Relaxed structures: Im-3m K(110) on P63/mmc NiSb(10-10)

8 cells of K(110) on 8 of NiSb(10-10), with [1-1-1] along [2-42-3]; the film is strained by +1.9% and −1.5% in the plane and +0.4% along its normal. The learned potential PET-MAD placed the film on the substrate, for up to three pairs of terminations. DFT then relaxed up to 6 Å on each side of the interface, with the rest of the substrate held and the rest of the film rigid, and the same atoms of each slab alone.

The interface (K32Ni64Sb64), relaxed in r2SCAN+rVV10:
160
Lattice="7.8296 5.1015 0 -7.8296 15.3045 0 0 0 40.32" pbc="T T F"
Sb 0.001 1.274 7.389
Sb 0.001 6.376 7.389
Sb 3.916 6.376 7.389
Sb -3.914 11.477 7.389
Sb 0.001 11.477 7.389
Sb 3.916 11.477 7.389
Sb -3.914 16.579 7.389
Sb 0.001 16.579 7.389
Ni 1.958 2.518 8.548
Ni -1.959 5.131 8.549
Ni 1.956 5.131 8.549
Ni 5.871 5.131 8.549
Ni -1.957 7.62 8.548
Ni 1.958 7.62 8.548
Ni 5.873 7.62 8.548
Ni -1.959 10.233 8.549
Ni 1.956 10.233 8.549
Ni -5.872 12.722 8.548
Ni -1.957 12.722 8.548
Ni 1.958 12.722 8.548
Ni -5.874 15.334 8.549
Ni -1.959 15.334 8.549
Ni 1.956 15.334 8.549
Ni -1.957 17.823 8.548
Sb -0.001 3.825 9.472
Sb 3.914 3.825 9.472
Sb -3.916 8.927 9.472
Sb -0.001 8.927 9.472
Sb 3.914 8.927 9.472
Sb -3.916 14.028 9.472
Sb -0.001 14.028 9.472
Sb -0.001 19.13 9.472
Sb 1.957 1.275 10.748
Sb -1.958 6.377 10.748
Sb 1.957 6.377 10.748
Sb 5.872 6.377 10.748
Sb -5.872 11.478 10.748
Sb -1.958 11.478 10.748
Sb 1.957 11.478 10.748
Sb -1.958 16.58 10.748
Ni 0.001 2.559 11.822
Ni 3.915 2.559 11.822
Ni -0.001 5.094 11.821
Ni 3.914 5.094 11.821
Ni -3.914 7.66 11.822
Ni 0 7.66 11.822
Ni 3.915 7.66 11.822
Ni -3.915 10.195 11.821
Ni -0.001 10.195 11.821
Ni 3.914 10.195 11.821
Ni -3.914 12.762 11.822
Ni 0 12.762 11.822
Ni -3.915 15.297 11.821
Ni -0.001 15.297 11.821
Ni 0 17.863 11.822
Ni -0.001 20.398 11.821
Sb -1.957 3.826 12.942
Sb 1.957 3.826 12.942
Sb 5.872 3.826 12.942
Sb -1.957 8.928 12.942
Sb 1.957 8.928 12.942
Sb -5.872 14.029 12.942
Sb -1.957 14.029 12.942
Sb 1.957 14.029 12.942
Sb 0 1.275 14.072
Sb 0 6.377 14.072
Sb 3.915 6.377 14.072
Sb -3.915 11.478 14.072
Sb 0 11.478 14.072
Sb 3.915 11.478 14.072
Sb -3.915 16.58 14.072
Sb 0 16.58 14.072
Ni 1.956 2.546 15.188
Ni -1.956 5.105 15.188
Ni 1.958 5.104 15.187
Ni 5.873 5.104 15.188
Ni -1.959 7.649 15.188
Ni 1.956 7.648 15.187
Ni 5.871 7.648 15.188
Ni -1.957 10.209 15.189
Ni 1.959 10.207 15.187
Ni -5.872 12.751 15.19
Ni -1.957 12.752 15.189
Ni 1.956 12.752 15.189
Ni -5.87 15.307 15.189
Ni -1.957 15.308 15.189
Ni 1.958 15.309 15.189
Ni -1.957 17.851 15.19
Sb -0.001 3.824 16.253
Sb 3.914 3.823 16.253
Sb -3.915 8.929 16.253
Sb 0 8.93 16.25
Sb 3.914 8.926 16.252
Sb -3.914 14.028 16.258
Sb 0 14.033 16.257
Sb 0.001 19.132 16.255
Sb -1.958 6.377 17.517
Sb 1.955 6.374 17.517
Sb 5.871 6.373 17.518
Sb -5.871 11.482 17.522
Sb -1.956 11.483 17.521
Sb 1.958 11.483 17.519
Sb -5.871 16.576 17.52
Sb -1.956 16.58 17.522
Ni 0.001 2.579 18.466
Ni 3.916 2.582 18.469
Ni -0.007 5.067 18.465
Ni 3.909 5.066 18.465
Ni -3.911 7.687 18.468
Ni 0.003 7.686 18.46
Ni 3.916 7.681 18.464
Ni -3.917 10.173 18.467
Ni -0.001 10.173 18.464
Ni 3.911 10.17 18.462
Ni -3.909 12.789 18.477
Ni 0.003 12.791 18.471
Ni -3.914 15.271 18.473
Ni -0.002 15.275 18.475
Ni 0.004 17.89 18.469
Ni -0.004 20.373 18.473
Sb 1.948 3.821 19.667
Sb 5.868 3.825 19.673
Sb -1.954 8.933 19.667
Sb 1.959 8.926 19.663
Sb 5.867 8.921 19.667
Sb -5.872 14.032 19.673
Sb -1.953 14.033 19.694
Sb 1.962 14.035 19.672
K -0.061 1.3 21.446
K 3.864 6.334 21.415
K -0.027 6.407 21.399
K -3.877 11.453 21.433
K 0.052 11.494 21.415
K 3.946 11.455 21.41
K -3.947 16.572 21.424
K 0.002 16.619 21.432
K -1.741 14.063 25.017
K -2.459 18.8 25.272
K 4.387 8.057 25.429
K -0.79 9.414 25.363
K 0.62 5.055 25.471
K -5.645 11.541 25.604
K 2.997 12.284 25.567
K -6.306 15.983 25.581
K 2.772 4.198 29.174
K -2.122 6.111 29.174
K 6.687 6.748 29.174
K 1.793 8.662 29.174
K -3.1 10.575 29.174
K 0.815 13.125 29.174
K -4.079 15.038 29.174
K -0.164 17.589 29.174
K 0.326 5.153 32.931
K 4.241 7.704 32.931
K -0.652 9.617 32.931
K -5.546 11.53 32.931
K 3.263 12.168 32.931
K -1.631 14.081 32.931
K -6.524 15.994 32.931
K -2.61 18.544 32.931

The strained slab of Im-3m K(110) alone (K32), relaxed in r2SCAN+rVV10:
32
Lattice="7.8296 5.1015 0 -7.8296 15.3045 0 0 0 25.6" pbc="T T F"
K 2.704 4.016 7.202
K -2.179 5.916 7.189
K 6.627 6.563 7.172
K 1.738 8.468 7.195
K -3.175 10.382 7.197
K 0.738 12.932 7.204
K -4.09 14.866 7.178
K -0.176 17.42 7.222
K 3.283 12.215 10.946
K -6.496 16.042 10.946
K 0.337 5.202 10.961
K 4.258 7.754 10.954
K -0.628 9.68 10.959
K -5.548 11.563 10.971
K -1.633 14.131 10.955
K -2.586 18.599 10.974
K 2.762 4.195 14.671
K -2.132 6.108 14.671
K 6.677 6.745 14.671
K 1.783 8.658 14.671
K -3.11 10.572 14.671
K 0.805 13.122 14.671
K -4.089 15.035 14.671
K -0.174 17.586 14.671
K 0.316 5.15 18.428
K 4.231 7.701 18.428
K -0.662 9.614 18.428
K -5.556 11.527 18.428
K 3.252 12.164 18.428
K -1.641 14.077 18.428
K -6.535 15.991 18.428
K -2.62 18.541 18.428
